Relaxed surfaces of Co6Si2B (P-62m)

Miller indices refer to the conventional cell with roughly a = 6.3 Å, c = 2.7 Å. A slab's termination, or an adsorbate's site, needn't be the most stable one. Unless it was free, the lattice is the bulk crystal's, which may come from another functional.

A (11-21) slab with H2O added as an adsorbate (10 B, 60 Co, 2 H, 1 O and 20 Si atoms), relaxed in r2SCAN with the first 46 atoms held:
93
Lattice="8.1753 0 0 0 10.9007 0 0 0 23.1974" pbc="T T F"
Co 4.394 0 5.942
B 6.395 0 5.869
Co 0.306 5.45 5.942
B 2.307 5.45 5.869
Co 1.876 0 6.295
Co 7.956 1.246 6.335
Co 3.868 4.205 6.335
Co 5.964 5.45 6.295
Co 3.868 6.696 6.335
Co 7.956 9.655 6.335
Si 3.22 1.911 6.597
Co 5.603 1.984 6.612
Co 1.516 3.466 6.612
Si 7.307 3.54 6.597
Co 1.516 7.434 6.612
Si 7.307 7.361 6.597
Co 5.603 8.917 6.612
Si 3.22 8.99 6.597
B 0.155 0 7.821
B 4.242 5.45 7.821
Co 6.246 0 7.864
Co 2.159 5.45 7.864
Co 3.742 0 8.225
Co 7.83 5.45 8.225
Co 1.618 1.338 8.326
Co 5.705 4.112 8.326
Co 5.705 6.789 8.326
Co 1.618 9.562 8.326
Co 7.364 2.063 8.629
Co 3.277 3.387 8.629
Co 3.277 7.513 8.629
Co 7.364 8.838 8.629
Si 5.066 1.895 8.853
Si 0.979 3.555 8.853
Si 0.979 7.345 8.853
Si 5.066 9.006 8.853
B 1.932 0 9.816
Co 8.06 0 9.819
Co 3.973 5.45 9.819
B 6.019 5.45 9.816
Co 5.574 0 10.21
Co 1.486 5.45 10.21
Co 3.381 1.311 10.341
Co 7.468 4.139 10.341
Co 7.468 6.761 10.341
Co 3.381 9.59 10.341
Co 0.972 2.066 10.684
Co 5.058 3.383 10.69
Co 5.052 7.517 10.687
Co 0.96 8.841 10.705
Si 2.754 3.575 10.848
Si 6.834 9.021 10.848
Si 6.847 1.865 10.858
Si 2.743 7.323 10.857
Co 1.723 -0.001 11.881
Co 5.808 5.453 11.875
B 7.826 5.452 11.874
B 3.742 10.898 11.869
Co 3.324 5.446 12.225
Co 7.425 10.873 12.227
Co 5.217 1.269 12.45
Co 1.119 4.172 12.431
Co 5.214 9.622 12.444
Co 1.12 6.729 12.478
Co 2.864 2.136 12.624
Co 6.945 3.314 12.615
Co 6.965 7.588 12.635
Co 2.864 8.768 12.617
Si 0.573 1.818 12.939
Si 4.664 7.272 12.939
Si 4.672 3.627 12.952
Si 0.597 9.054 12.994
Co 3.366 0.019 13.885
Co 7.444 5.454 13.891
B 1.281 5.417 14.139
B 5.347 10.877 14.203
Co 6.88 1.304 14.305
Co 2.8 4.138 14.307
Co 2.799 6.765 14.296
Co 6.884 9.594 14.313
Co 0.778 0.009 14.431
Co 4.856 5.441 14.429
Co 4.587 2.034 14.634
Co 0.499 3.398 14.616
Co 4.568 8.857 14.624
Co 0.484 7.461 14.758
Si 2.263 1.845 14.883
Si 6.364 3.618 14.875
Si 6.298 7.287 14.858
Si 2.282 9.102 14.857
H 0.436 5.957 16.797
O 0.61 6.907 16.869
H 1.54 6.97 17.119

A (11-21) slab with NH3 added as an adsorbate (10 B, 60 Co, 3 H, 1 N and 20 Si atoms, net moment 0.1 μB), relaxed in r2SCAN with the first 46 atoms held:
94
Lattice="8.1753 0 0 0 10.9007 0 0 0 23.1974" pbc="T T F"
Co 4.394 0 5.942
B 6.395 0 5.869
Co 0.306 5.45 5.942
B 2.307 5.45 5.869
Co 1.876 0 6.295
Co 7.956 1.246 6.335
Co 3.868 4.205 6.335
Co 5.964 5.45 6.295
Co 3.868 6.696 6.335
Co 7.956 9.655 6.335
Si 3.22 1.911 6.597
Co 5.603 1.984 6.612
Co 1.516 3.466 6.612
Si 7.307 3.54 6.597
Co 1.516 7.434 6.612
Si 7.307 7.361 6.597
Co 5.603 8.917 6.612
Si 3.22 8.99 6.597
B 0.155 0 7.821
B 4.242 5.45 7.821
Co 6.246 0 7.864
Co 2.159 5.45 7.864
Co 3.742 0 8.225
Co 7.83 5.45 8.225
Co 1.618 1.338 8.326
Co 5.705 4.112 8.326
Co 5.705 6.789 8.326
Co 1.618 9.562 8.326
Co 7.364 2.063 8.629
Co 3.277 3.387 8.629
Co 3.277 7.513 8.629
Co 7.364 8.838 8.629
Si 5.066 1.895 8.853
Si 0.979 3.555 8.853
Si 0.979 7.345 8.853
Si 5.066 9.006 8.853
B 1.932 0 9.816
Co 8.06 0 9.819
Co 3.973 5.45 9.819
B 6.019 5.45 9.816
Co 5.574 0 10.21
Co 1.486 5.45 10.21
Co 3.381 1.311 10.341
Co 7.468 4.139 10.341
Co 7.468 6.761 10.341
Co 3.381 9.59 10.341
Co 0.963 2.067 10.686
Co 5.046 3.394 10.708
Co 5.06 7.516 10.684
Co 0.971 8.832 10.69
Si 2.745 3.569 10.848
Si 6.843 9.024 10.847
Si 6.829 1.872 10.857
Si 2.76 7.314 10.858
Co 1.721 0.003 11.874
B 3.741 0.005 11.871
Co 5.81 5.448 11.881
B 7.831 5.447 11.868
Co 3.337 5.418 12.227
Co 7.412 10.896 12.224
Co 1.125 4.172 12.443
Co 1.128 6.72 12.448
Co 5.207 9.622 12.428
Co 5.208 1.279 12.482
Co 2.883 2.139 12.638
Co 6.951 3.315 12.616
Co 6.951 7.588 12.626
Co 2.857 8.763 12.615
Si 0.579 1.823 12.936
Si 4.659 7.266 12.938
Si 4.683 3.595 13.004
Si 0.586 9.08 12.952
Co 3.357 0.004 13.884
Co 7.456 5.473 13.883
B 5.371 10.869 14.133
B 1.262 5.425 14.204
Co 6.888 1.317 14.291
Co 2.795 4.15 14.312
Co 2.794 6.752 14.306
Co 6.89 9.59 14.307
Co 4.874 5.459 14.429
Co 0.774 10.895 14.43
Co 0.48 3.404 14.626
Co 0.502 7.485 14.632
Co 4.589 8.852 14.613
Co 4.578 2.004 14.794
Si 6.372 3.66 14.849
Si 2.213 1.846 14.852
Si 6.351 7.296 14.886
Si 2.278 9.069 14.877
N 4.727 1.558 16.83
H 4.296 0.652 16.982
H 5.695 1.491 17.127
H 4.262 2.235 17.425

A (11-21) slab with NH3 added as an adsorbate (10 B, 60 Co, 3 H, 1 N and 20 Si atoms, net moment 0.5 μB), relaxed in r2SCAN with the first 48 atoms held:
94
Lattice="8.1753 0 0 0 10.9007 0 0 0 23.1974" pbc="T T F"
Si 2.235 1.842 5.813
Si 6.323 3.608 5.813
Si 6.323 7.293 5.813
Si 2.235 9.058 5.813
Co 4.556 2.035 6.079
Co 0.468 3.415 6.079
Co 0.468 7.486 6.079
Co 4.556 8.865 6.079
Co 0.786 0 6.295
Co 4.874 5.45 6.295
Co 6.865 1.306 6.393
Co 2.777 4.144 6.393
Co 2.777 6.756 6.393
Co 6.865 9.595 6.393
B 5.339 0 6.515
B 1.251 5.45 6.515
Co 3.339 0 6.804
Co 7.427 5.45 6.804
Si 0.547 1.828 7.765
Si 4.634 3.622 7.765
Si 4.634 7.278 7.765
Si 0.547 9.073 7.765
Co 2.829 2.113 8.067
Co 6.916 3.338 8.067
Co 6.916 7.563 8.067
Co 2.829 8.788 8.067
Co 5.187 1.277 8.262
Co 1.099 4.173 8.262
Co 1.099 6.727 8.262
Co 5.187 9.624 8.262
Co 7.391 0 8.472
Co 3.303 5.45 8.472
Co 1.676 0 8.851
B 3.722 0 8.853
Co 5.763 5.45 8.851
B 7.81 5.45 8.853
Si 6.857 1.895 9.816
Si 2.769 3.555 9.816
Si 2.769 7.345 9.816
Si 6.857 9.006 9.816
Co 0.98 2.063 10.041
Co 5.067 3.387 10.041
Co 5.067 7.513 10.041
Co 0.98 8.838 10.041
Co 3.381 1.311 10.356
Co 7.468 4.139 10.356
Co 7.468 6.761 10.356
Co 3.381 9.59 10.356
Co 1.461 5.45 10.361
Co 5.543 10.899 10.364
B 1.945 0.002 10.865
Co 8.057 0.001 10.886
Co 3.957 5.452 10.898
B 6.026 5.454 10.875
Si 5.157 1.833 11.766
Si 1.079 3.605 11.765
Si 1.073 7.286 11.769
Si 5.154 9.059 11.771
Co 7.463 2.188 12.148
Co 3.365 7.625 12.144
Co 3.375 3.277 12.168
Co 7.465 8.722 12.163
Co 1.628 1.334 12.363
Co 5.701 4.118 12.371
Co 5.703 6.791 12.376
Co 1.627 9.572 12.359
Co 3.814 0.002 12.541
Co 7.864 5.444 12.472
Co 2.224 5.444 12.72
Co 6.336 10.897 12.684
B 4.257 5.447 12.903
B 0.18 10.896 12.893
Co 5.433 1.928 13.977
Co 1.389 3.512 14.026
Co 1.381 7.409 13.996
Co 5.463 9.019 14.03
Si 3.118 1.881 14.189
Si 7.146 3.503 14.207
Si 7.192 7.375 14.193
Si 3.089 9.006 14.169
Co 1.767 0.002 14.417
Co 7.844 1.249 14.364
Co 3.76 4.212 14.406
Co 5.871 5.452 14.438
Co 3.786 6.719 14.364
Co 7.82 9.676 14.406
B 6.14 0.129 14.644
B 2.151 5.563 14.698
Co 0.131 5.428 14.801
Co 4.168 10.872 15.062
N 4.237 0.006 17.094
H 4.568 0.909 17.414
H 4.887 10.202 17.423
H 3.335 10.731 17.521

A (11-21) slab (10 B, 60 Co and 20 Si atoms), relaxed in r2SCAN with the first 48 atoms held:
90
Lattice="8.1753 0 0 0 10.9007 0 0 0 23.1974" pbc="T T F"
Si 2.235 1.842 5.813
Si 6.323 3.608 5.813
Si 6.323 7.293 5.813
Si 2.235 9.058 5.813
Co 4.556 2.035 6.079
Co 0.468 3.415 6.079
Co 0.468 7.486 6.079
Co 4.556 8.865 6.079
Co 0.786 0 6.295
Co 4.874 5.45 6.295
Co 6.865 1.306 6.393
Co 2.777 4.144 6.393
Co 2.777 6.756 6.393
Co 6.865 9.595 6.393
B 5.339 0 6.515
B 1.251 5.45 6.515
Co 3.339 0 6.804
Co 7.427 5.45 6.804
Si 0.547 1.828 7.765
Si 4.634 3.622 7.765
Si 4.634 7.278 7.765
Si 0.547 9.073 7.765
Co 2.829 2.113 8.067
Co 6.916 3.338 8.067
Co 6.916 7.563 8.067
Co 2.829 8.788 8.067
Co 5.187 1.277 8.262
Co 1.099 4.173 8.262
Co 1.099 6.727 8.262
Co 5.187 9.624 8.262
Co 7.391 0 8.472
Co 3.303 5.45 8.472
Co 1.676 0 8.851
B 3.722 0 8.853
Co 5.763 5.45 8.851
B 7.81 5.45 8.853
Si 6.857 1.895 9.816
Si 2.769 3.555 9.816
Si 2.769 7.345 9.816
Si 6.857 9.006 9.816
Co 0.98 2.063 10.041
Co 5.067 3.387 10.041
Co 5.067 7.513 10.041
Co 0.98 8.838 10.041
Co 3.381 1.311 10.356
Co 7.468 4.139 10.356
Co 7.468 6.761 10.356
Co 3.381 9.59 10.356
Co 5.548 -0.001 10.36
Co 1.458 5.45 10.36
B 1.942 0.003 10.877
Co 8.046 0.004 10.899
Co 3.959 5.453 10.898
B 6.028 5.452 10.876
Si 5.165 1.835 11.764
Si 1.08 3.606 11.763
Si 1.076 7.286 11.766
Si 5.164 9.058 11.762
Co 7.46 2.187 12.158
Co 3.38 3.274 12.171
Co 3.371 7.636 12.158
Co 7.465 8.727 12.169
Co 1.614 1.336 12.38
Co 5.699 4.122 12.378
Co 5.707 6.789 12.377
Co 1.616 9.568 12.376
Co 3.784 -0.001 12.482
Co 7.873 5.446 12.48
Co 2.235 5.447 12.704
Co 6.322 10.897 12.708
B 4.262 5.457 12.904
B 0.174 10.894 12.905
Co 5.45 1.947 13.987
Co 1.383 3.538 14.017
Co 1.371 7.391 13.991
Co 5.473 8.989 14.021
Si 3.101 1.922 14.208
Si 7.15 3.515 14.216
Si 7.194 7.376 14.203
Si 3.066 8.97 14.211
Co 1.783 0.006 14.441
Co 7.876 1.262 14.368
Co 3.76 4.222 14.403
Co 5.875 5.459 14.442
Co 3.785 6.714 14.374
Co 7.84 9.674 14.412
B 6.226 0.128 14.686
B 2.14 5.558 14.683
Co 0.119 5.433 14.824
Co 4.208 10.885 14.831

A (11-21) slab with N added as an adsorbate (10 B, 60 Co, 1 N and 20 Si atoms, net moment 3.8 μB), relaxed in RPBE with the first 46 atoms held:
91
Lattice="8.2817 0 0 0 11.0483 0 0 0 23.2713" pbc="T T F"
B 0.159 0 5.916
B 4.3 5.524 5.916
Co 6.424 0 5.976
Co 2.283 5.524 5.976
Co 3.91 0 6.325
Co 8.05 5.524 6.325
Co 1.744 1.251 6.356
Co 5.885 4.273 6.356
Co 5.885 6.776 6.356
Co 1.744 9.797 6.356
Si 5.22 1.957 6.57
Co 7.614 2.027 6.624
Co 3.473 3.497 6.624
Si 1.079 3.568 6.57
Si 1.079 7.481 6.57
Co 3.473 7.551 6.624
Co 7.614 9.021 6.624
Si 5.22 9.092 6.57
Co 0.067 0 7.906
B 2.143 0 7.855
Co 4.207 5.524 7.906
B 6.284 5.524 7.855
Co 5.745 0 8.255
Co 1.604 5.524 8.255
Co 3.602 1.356 8.353
Co 7.743 4.168 8.353
Co 7.743 6.88 8.353
Co 3.602 9.692 8.353
Co 1.17 2.136 8.641
Co 5.311 3.388 8.641
Co 5.311 7.66 8.641
Co 1.17 8.912 8.641
Si 7.118 1.874 8.869
Si 2.977 3.651 8.869
Si 2.977 7.398 8.869
Si 7.118 9.175 8.869
Co 1.832 0 9.855
B 3.889 0 9.866
Co 5.972 5.524 9.855
B 8.03 5.524 9.866
Co 7.532 0 10.295
Co 3.391 5.524 10.295
Co 5.338 1.332 10.401
Co 1.197 4.192 10.401
Co 1.197 6.856 10.401
Co 5.338 9.717 10.401
Co 2.908 2.128 10.721
Co 7.032 3.383 10.739
Co 7.032 7.665 10.739
Co 2.908 8.92 10.721
Si 0.57 1.873 10.886
Si 4.704 3.652 10.884
Si 4.704 7.396 10.884
Si 0.57 9.175 10.886
Co 3.63 0 11.914
B 5.67 0 11.946
Co 7.73 5.524 11.892
B 1.492 5.524 11.954
Co 1.077 0 12.299
Co 5.176 5.524 12.257
Co 7.148 1.284 12.516
Co 2.992 4.245 12.507
Co 2.992 6.803 12.507
Co 7.148 9.765 12.516
Co 4.767 2.189 12.69
Co 0.594 3.355 12.684
Co 0.594 7.693 12.684
Co 4.767 8.859 12.69
Si 2.435 1.865 13.001
Si 6.57 3.729 13.043
Si 6.57 7.319 13.043
Si 2.435 9.183 13.001
Co 5.26 0 13.97
Co 1.102 5.524 13.954
B 3.068 5.524 14.2
B 7.25 0 14.296
Co 2.726 0 14.385
Co 0.547 1.28 14.403
Co 0.547 9.768 14.403
Co 4.695 4.267 14.553
Co 6.882 5.524 14.622
Co 4.695 6.781 14.553
Co 6.46 2.109 14.693
Co 2.326 3.407 14.697
Co 2.326 7.642 14.697
Co 6.46 8.939 14.693
Si 4.137 1.919 14.969
Si 0.035 3.611 14.971
Si 0.035 7.438 14.971
Si 4.137 9.129 14.969
N 5.408 5.524 15.576

A (11-21) slab with N added as an adsorbate (10 B, 60 Co, 1 N and 20 Si atoms, net moment 4.4 μB), relaxed in RPBE with the first 48 atoms held:
91
Lattice="8.2817 0 0 0 11.0483 0 0 0 23.2713" pbc="T T F"
Si 4.104 1.911 5.801
Si 8.245 3.613 5.801
Si 8.245 7.435 5.801
Si 4.104 9.138 5.801
Co 6.427 2.097 6.065
Co 2.286 3.427 6.065
Co 2.286 7.621 6.065
Co 6.427 8.951 6.065
Co 2.709 0 6.395
Co 0.522 1.282 6.365
Co 4.663 4.242 6.365
Co 6.85 5.524 6.395
Co 4.663 6.806 6.365
Co 0.522 9.766 6.365
B 7.223 0 6.476
B 3.082 5.524 6.476
Co 5.239 0 6.817
Co 1.098 5.524 6.817
Si 2.41 1.874 7.777
Si 6.551 3.65 7.777
Si 6.551 7.398 7.777
Si 2.41 9.175 7.777
Co 4.727 2.163 8.08
Co 0.586 3.361 8.08
Co 0.586 7.687 8.08
Co 4.727 8.885 8.08
Co 7.131 1.284 8.264
Co 2.991 4.24 8.264
Co 2.991 6.808 8.264
Co 7.131 9.764 8.264
Co 1.055 0 8.46
Co 5.196 5.524 8.46
Co 3.595 0 8.869
B 5.652 0 8.858
B 1.511 5.524 8.858
Co 7.735 5.524 8.869
Si 0.599 1.874 9.855
Si 4.74 3.651 9.855
Si 4.74 7.398 9.855
Si 0.599 9.175 9.855
Co 2.933 2.136 10.082
Co 7.074 3.388 10.082
Co 7.074 7.66 10.082
Co 2.933 8.912 10.082
Co 5.338 1.332 10.37
Co 1.197 4.192 10.37
Co 1.197 6.856 10.37
Co 5.338 9.717 10.37
Co 7.513 0 10.404
Co 3.37 5.524 10.39
Co 1.832 0 10.933
B 3.886 0 10.897
Co 5.977 5.524 10.929
B 8.028 5.524 10.892
Si 7.18 1.857 11.823
Si 3.056 3.673 11.803
Si 3.056 7.375 11.803
Si 7.18 9.191 11.823
Co 1.229 2.233 12.193
Co 5.385 3.307 12.231
Co 5.385 7.741 12.231
Co 1.229 8.815 12.193
Co 3.604 1.349 12.414
Co 7.748 4.198 12.403
Co 7.748 6.85 12.403
Co 3.604 9.7 12.414
Co 5.791 0 12.549
Co 1.678 5.524 12.575
Co 4.263 5.524 12.732
Co 0.116 0 12.776
B 2.166 0 12.948
B 6.274 5.524 12.976
Co 3.293 3.575 14.041
Co 3.293 7.474 14.041
Co 7.463 1.945 14.08
Co 7.463 9.104 14.08
Si 0.931 3.567 14.236
Si 0.931 7.482 14.236
Si 5.05 2.013 14.297
Si 5.05 9.035 14.297
Co 1.64 1.252 14.427
Co 1.64 9.797 14.427
Co 3.822 0 14.467
Co 7.889 5.524 14.544
Co 5.674 4.328 14.587
Co 5.674 6.72 14.587
B 3.941 5.524 14.689
B 0.013 0 14.773
Co 6.23 0 14.905
Co 1.996 5.524 14.98
N 6.526 5.524 15.609
